Relaxed crystal structures

BiInO3 (Pna21), relaxed in HSEsol:
{"group": "Pna2_1", "cell": {"a": 5.907, "b": 5.553, "c": 8.37}, "sites": [["Bi", "4a", 0.0638, 0.0043, 0.291], ["In", "4a", 0.497, 0.0025, 0.0121], ["O", "4a", 0.4544, 0.1119, 0.2526], ["O", "4a", 0.3321, 0.6627, 0.0145], ["O", "4a", 0.2963, 0.6966, 0.4333]]}

Bi2O2(TeO3) (Cmc21), relaxed in HSE06:
{"group": "Cmc2_1", "cell": {"a": 15.251, "b": 5.867, "c": 5.985}, "sites": [["Bi", "8b", 0.1739, 0.2203, 0], ["Te", "4a", 0, 0.2586, 0.4875], ["O", "4a", 0, 0.4379, 0.9168], ["O", "8b", 0.0964, 0.155, 0.3167], ["O", "8b", 0.2435, 0.4874, 0.1772]]}

Bi2O3 (Iba2), relaxed in HSE06:
{"group": "Iba2", "cell": {"a": 5.566, "b": 12.456, "c": 5.482}, "sites": [["Bi", "8c", 0.1904, 0.1261, 0.178], ["O", "4a", 0, 0, -0.0181], ["O", "8c", 0.1117, 0.1989, 0.8304]]}

Bi2O3 (Cmce), relaxed in HSE06:
{"group": "Cmce", "cell": {"a": 5.755, "b": 6.11, "c": 10.377}, "sites": [["Bi", "8f", 0, 0.2407, 0.3651], ["O", "4a", 0, 0, 0], ["O", "8e", 0.25, 0.399, 0.25]]}

Bi2O3 (Cmc21), relaxed in HSE06:
{"group": "Cmc2_1", "cell": {"a": 12.725, "b": 5.644, "c": 5.582}, "sites": [["Bi", "8b", 0.1296, 0.1789, 0], ["O", "4a", 0, 0.0241, 0.3444], ["O", "8b", 0.2959, 0.3975, 0.169]]}

YBiO3 (R3c), relaxed in HSEsol:
{"group": "R3c", "cell": {"a": 6.002, "c": 14.877}, "sites": [["Bi", "6a", 0, 0, 0], ["Y", "6a", 0, 0, 0.2114], ["O", "18b", 0.6197, 0.0435, 0.9327]]}

BiBO3 (Cc), relaxed in HSE06:
{"group": "Cc", "cell": {"a": 8.759, "b": 4.898, "c": 6.646, "beta": 114.27}, "sites": [["Bi", "4a", 0.286, 0.2554, 0.007], ["B", "4a", 0.5335, 0.7539, 0.2528], ["O", "4a", 0.5551, 0.0173, 0.3308], ["O", "4a", 0.3813, 0.632, 0.2127], ["O", "4a", 0.6537, 0.6117, 0.2158]]}

BiAsO3 (R3c), relaxed in PBE0:
{"group": "R3c", "cell": {"a": 5.289, "c": 24.106}, "sites": [["Bi", "6a", 0, 0, 0.02], ["As", "6a", 0, 0, 0.2656], ["O", "18b", 0.2804, -0.0308, 0.2329]]}

BiBO3 (P21/c), relaxed in PBE0:
{"group": "P2_1/c", "cell": {"a": 6.764, "b": 5.084, "c": 8.224, "beta": 110.07}, "sites": [["Bi", "4e", 0.2479, 0.2375, 0.2407], ["B", "4e", 0.2894, 0.7434, 0.4878], ["O", "4e", 0.1587, 0.5873, 0.3597], ["O", "4e", 0.271, 0.0125, 0.4768], ["O", "4e", 0.428, 0.631, 0.6358]]}

BiScO3 (Pna21), relaxed in HSE06:
{"group": "Pna2_1", "cell": {"a": 5.817, "b": 5.563, "c": 8.342}, "sites": [["Bi", "4a", 0.0629, 0.01, 0.297], ["Sc", "4a", 0.4946, 0.0041, 0.0122], ["O", "4a", 0.4622, 0.0942, 0.2514], ["O", "4a", 0.3202, 0.6784, 0.0144], ["O", "4a", 0.2941, 0.7021, 0.445]]}

BiScO3 (R3c), relaxed in HSEsol:
{"group": "R3c", "cell": {"a": 5.708, "c": 14.276}, "sites": [["Bi", "6a", 0, 0, 0], ["Sc", "6a", 0, 0, 0.2142], ["O", "18b", 0.5901, 0.0268, 0.9431]]}
